Relaxed structures from a DFT study of an O vacancy holding one H in amorphous Ga-Zn oxide (Ga:Zn = 5:1)

They can include metastable forms and reference structures, such as a clean host or a free molecule. Learned potentials proposed many of the starting structures, and made any amorphous part.

A periodic cell (Ga60HO101Zn12, charge +1), relaxed in r2SCAN:
174
Lattice="12.8622 0 0 0 12.8622 0 0 0 12.8622" pbc="T T T"
Ga 4.394 1.617 0.025
O 12.215 6.502 0.078
Ga 4.986 7.731 0.067
O 2.646 2.129 0.175
O 10.565 1.125 0.316
O 2.123 5.678 0.35
O 6.708 8.388 0.339
O 8.01 5.65 0.518
Ga 2.486 9.896 0.538
O 7.798 1.125 0.627
O 5.001 6.01 0.746
Ga 8.239 7.419 0.694
O 1.061 8.702 0.771
O 5.758 11.105 0.862
Ga 9.845 10.009 0.961
O 3.852 8.764 1.081
O 0.438 0.354 1.201
O 2.724 11.586 1.254
O 10.468 4.609 1.432
O 0.392 3.876 1.557
Ga 12.164 5.392 1.641
Ga 3.472 5.537 1.602
Ga 6.639 9.743 1.688
Ga 11.565 0.658 1.765
O 4.696 1.058 1.84
O 8.322 10.512 1.855
Zn 4.52 11.997 2.026
Ga 7.387 1.667 2.334
Zn 12.736 8.51 2.255
O 10.957 9.364 2.3
O 3.289 3.831 2.354
O 8.637 7.783 2.449
O 10.689 12.101 2.468
Ga 1.581 12.424 2.505
O 6.181 3.028 2.839
Ga 1.551 3.173 2.772
Ga 10.295 3.402 2.834
O 0.52 10.918 2.84
O 12.665 6.623 2.901
Ga 4.434 2.508 2.963
Zn 4.073 8.323 3.035
O 6.003 8.664 3.043
O 11.426 1.951 3.096
O 8.569 2.937 3.107
O 3.195 6.548 3.098
O 2.014 1.438 3.236
H 4.886 10.952 3.229
Zn 8.896 11.821 3.253
O 7.394 0.152 3.443
Ga 11.646 10.847 3.54
O 5.971 5.906 3.584
Ga 7.239 7.275 3.569
Ga 7.242 4.242 3.827
Ga 9.655 8.72 3.792
O 8.381 5.637 4.133
O 1.292 4.225 4.343
O 10.954 4.393 4.253
O 12.743 9.093 4.27
O 3.178 9.464 4.301
O 2.303 11.978 4.266
Ga 1.459 10.118 4.424
O 9.92 10.495 4.402
Ga 2.377 5.756 4.515
Ga 12.499 7.265 4.747
O 10.633 7.425 4.702
Ga 2.962 0.848 4.828
O 4.079 2.439 4.82
Ga 4.217 10.941 4.839
O 4.617 12.802 4.827
Zn 11.282 1.227 4.93
O 8.101 8.337 4.876
Ga 9.921 5.761 5.035
Ga 6.422 12.65 4.967
O 12.093 12.237 5.053
O 1.464 7.143 5.227
Ga 12.503 4.168 5.255
Ga 5.437 5.85 5.334
O 6.312 10.813 5.386
O 9.577 0.418 5.542
O 6.324 4.207 5.512
O 3.69 5.478 5.862
O 5.691 7.63 6.047
Ga 6.966 9.178 5.983
O 12.409 2.529 6.068
Ga 5.464 2.682 6.079
O 12.328 5.769 6.071
Zn 10.326 11.613 6.062
O 6.651 1.183 6.202
O 1.825 0.85 6.308
O 1.223 10.529 6.311
Ga 0.617 12.287 6.29
O 8.679 3.104 6.447
Ga 8.485 1.345 6.685
O 3.964 10.973 6.735
O 9.882 5.693 6.892
Ga 1.377 7.431 7.055
O 2.901 8.465 7.108
Ga 0.969 2.215 7.22
O 12.503 8.031 7.183
O 10.661 10.216 7.219
Ga 4.479 7.69 7.436
Ga 3.435 4.819 7.647
Ga 11.356 6.646 7.632
O 4.782 3.332 7.674
Ga 9.171 4.222 7.715
O 7.69 9.138 7.693
Zn 12.484 10.031 7.738
Ga 2.531 10.186 7.725
O 2.084 3.548 7.875
O 12.738 12.191 7.958
Ga 4.891 11.716 8.149
O 2.002 6.135 8.201
Ga 9.45 9.383 8.225
O 8.851 0.576 8.347
O 4.696 6.09 8.369
O 4.442 0.523 8.651
O 9.998 7.678 8.714
O 6.565 11.266 8.676
O 1.151 9.525 8.841
O 10.206 3.297 8.937
O 8.105 5.192 8.945
O 5.003 8.666 8.911
O 0.661 1.744 8.97
O 12.115 5.802 9.115
Ga 4.868 2.219 9.17
O 3.501 10.929 9.255
Ga 6.649 9.496 9.354
Ga 9.834 1.593 9.502
Zn 8.058 12.116 9.586
Ga 0.068 0.003 9.693
Ga 1.823 2.964 9.742
Ga 1.003 6.028 9.739
Ga 8.725 6.803 9.711
O 9.306 10.444 9.765
O 6.553 2.47 9.899
Ga 5.419 6.866 9.986
O 7.189 7.756 10.05
Ga 7.07 4.222 10.107
Zn 11.141 4.574 10.112
Zn 3.352 0.065 10.294
O 11.326 0.869 10.33
O 3.445 2.37 10.309
Ga 3.933 9.523 10.495
O 12.45 11.155 10.47
Ga 0.693 9.504 10.615
O 1.346 4.482 10.654
O 1.555 0.006 10.944
O 5.853 5.323 10.857
O 1.127 7.488 10.869
Ga 10.777 10.544 10.893
O 5.63 10.143 10.954
O 8.895 1.359 11.09
O 11.726 8.911 11.135
O 9.827 6.181 11.163
O 4.304 7.742 11.213
O 2.368 9.882 11.526
O 7.638 12.098 11.499
O 8.036 3.813 11.669
O 4.709 0.139 11.777
Ga 11.405 2.037 11.824
Ga 7.297 2.086 11.832
O 10.825 3.762 11.757
O 0.319 2.323 11.907
Ga 10.975 7.464 11.928
Ga 5.959 11.626 11.997
Ga 9.072 0.044 12.487
Ga 1.345 0.927 12.518
O 10.139 11.279 12.499
O 5.755 2.822 12.633
Zn 1.423 3.858 12.607
Ga 9.43 4.702 12.585
Ga 1.155 7.12 12.668
Zn 6.243 4.77 12.78
O 9.626 8.407 12.812

A periodic cell (Ga60HO101Zn12, charge +1), relaxed in HSE06:
174
Lattice="12.8622 0 0 0 12.8622 0 0 0 12.8622" pbc="T T T"
Ga 4.391 1.611 0.03
O 2.645 2.127 0.148
O 12.212 6.509 0.08
Ga 4.989 7.724 0.07
O 10.574 1.103 0.309
O 2.122 5.684 0.344
O 6.709 8.378 0.347
O 8.021 5.656 0.514
Ga 2.486 9.886 0.536
O 7.816 1.139 0.64
O 4.992 6.003 0.738
Ga 8.243 7.419 0.704
O 1.067 8.693 0.774
O 5.771 11.103 0.858
Ga 9.839 10.005 0.963
O 3.856 8.761 1.075
O 0.44 0.348 1.204
O 2.72 11.563 1.267
O 10.479 4.601 1.425
O 0.407 3.89 1.569
Ga 12.168 5.392 1.637
Ga 3.465 5.534 1.596
Ga 6.635 9.737 1.687
Ga 11.568 0.656 1.763
O 4.672 1.061 1.841
O 8.32 10.495 1.862
Zn 4.52 11.99 2.015
Ga 7.411 1.675 2.348
O 3.295 3.828 2.349
Zn 12.731 8.509 2.254
O 10.955 9.373 2.299
O 8.64 7.779 2.457
O 10.693 12.105 2.471
Ga 1.582 12.419 2.503
O 6.194 3.024 2.842
Ga 1.561 3.176 2.776
Ga 10.3 3.409 2.834
O 12.653 6.623 2.897
O 0.516 10.925 2.857
Ga 4.448 2.513 2.958
Zn 4.069 8.329 3.033
O 6.004 8.659 3.038
O 11.41 1.947 3.089
O 8.574 2.956 3.109
O 3.203 6.538 3.096
O 2.003 1.44 3.238
H 4.911 10.952 3.239
Zn 8.896 11.81 3.245
O 7.407 0.16 3.455
Ga 11.643 10.851 3.535
O 5.987 5.912 3.595
Ga 7.244 7.283 3.577
Ga 7.246 4.251 3.83
Ga 9.658 8.72 3.795
O 8.382 5.642 4.156
O 1.298 4.233 4.34
O 10.957 4.394 4.254
O 12.755 9.086 4.263
O 3.174 9.476 4.297
O 2.308 11.981 4.259
Ga 1.457 10.125 4.425
O 9.931 10.494 4.402
Ga 2.385 5.756 4.513
Ga 12.501 7.265 4.738
O 10.634 7.428 4.702
Ga 2.96 0.849 4.817
O 4.091 2.427 4.808
Ga 4.208 10.945 4.848
O 4.612 12.797 4.833
Zn 11.285 1.231 4.931
O 8.098 8.354 4.873
Ga 9.93 5.764 5.039
Ga 6.414 12.644 4.961
O 12.098 12.239 5.06
Ga 12.509 4.177 5.248
O 1.462 7.128 5.228
Ga 5.445 5.85 5.337
O 6.31 10.813 5.396
O 6.315 4.204 5.502
O 9.591 0.43 5.573
O 3.698 5.48 5.859
Ga 6.968 9.181 5.987
O 12.421 2.544 6.063
Ga 5.47 2.676 6.07
O 12.321 5.776 6.058
O 5.695 7.625 6.059
Zn 10.341 11.611 6.058
O 6.65 1.176 6.192
O 1.82 0.855 6.293
O 1.227 10.536 6.308
Ga 0.622 12.29 6.293
O 8.639 3.102 6.476
Ga 8.476 1.342 6.693
O 3.959 10.968 6.742
O 9.894 5.683 6.894
Ga 1.376 7.417 7.05
O 2.896 8.454 7.117
Ga 0.973 2.217 7.213
O 12.51 8.022 7.187
O 10.655 10.229 7.242
Ga 4.476 7.684 7.438
Ga 3.442 4.815 7.637
Ga 11.359 6.645 7.634
O 4.784 3.319 7.663
Ga 9.167 4.224 7.716
O 7.694 9.144 7.692
Zn 12.486 10.029 7.727
Ga 2.527 10.174 7.726
O 2.094 3.547 7.859
O 12.752 12.198 7.959
O 1.997 6.125 8.197
Ga 9.448 9.383 8.233
Ga 4.879 11.702 8.16
O 8.833 0.584 8.359
O 4.688 6.087 8.37
O 4.457 0.509 8.669
O 9.99 7.676 8.707
O 6.553 11.246 8.674
O 1.145 9.533 8.843
O 10.203 3.291 8.924
O 5 8.653 8.914
O 0.671 1.753 8.961
O 8.114 5.187 8.957
O 12.116 5.802 9.114
Ga 4.88 2.212 9.159
Ga 6.64 9.484 9.348
O 3.497 10.91 9.255
Ga 9.828 1.595 9.501
Zn 8.043 12.104 9.577
Ga 0.064 0.011 9.69
Ga 1.838 2.971 9.717
Ga 1.002 6.024 9.736
Ga 8.726 6.802 9.71
O 9.306 10.443 9.773
O 6.554 2.476 9.901
Ga 5.417 6.864 9.984
O 7.187 7.751 10.036
Ga 7.071 4.221 10.112
Zn 11.14 4.56 10.096
Zn 3.346 0.088 10.304
O 11.329 0.887 10.318
O 3.45 2.369 10.283
Ga 3.935 9.521 10.501
O 12.441 11.159 10.474
O 1.348 4.472 10.639
Ga 0.688 9.512 10.612
O 5.856 5.325 10.85
O 1.541 0.023 10.942
O 1.117 7.481 10.866
Ga 10.775 10.547 10.9
O 5.631 10.145 10.951
O 8.915 1.384 11.105
O 11.724 8.919 11.146
O 9.826 6.195 11.163
O 4.317 7.746 11.215
O 2.364 9.87 11.527
O 7.61 12.16 11.489
O 8.022 3.82 11.68
O 10.806 3.761 11.745
O 4.688 0.125 11.795
Ga 11.385 2.038 11.823
Ga 7.304 2.086 11.838
O 0.291 2.328 11.939
Ga 10.975 7.469 11.931
Ga 5.952 11.627 11.994
Ga 9.068 0.054 12.486
Ga 1.328 0.938 12.517
O 10.106 11.273 12.495
O 5.755 2.806 12.628
Zn 1.425 3.854 12.6
Ga 9.43 4.707 12.58
Ga 1.15 7.119 12.662
Zn 6.242 4.766 12.773
O 9.63 8.403 12.825
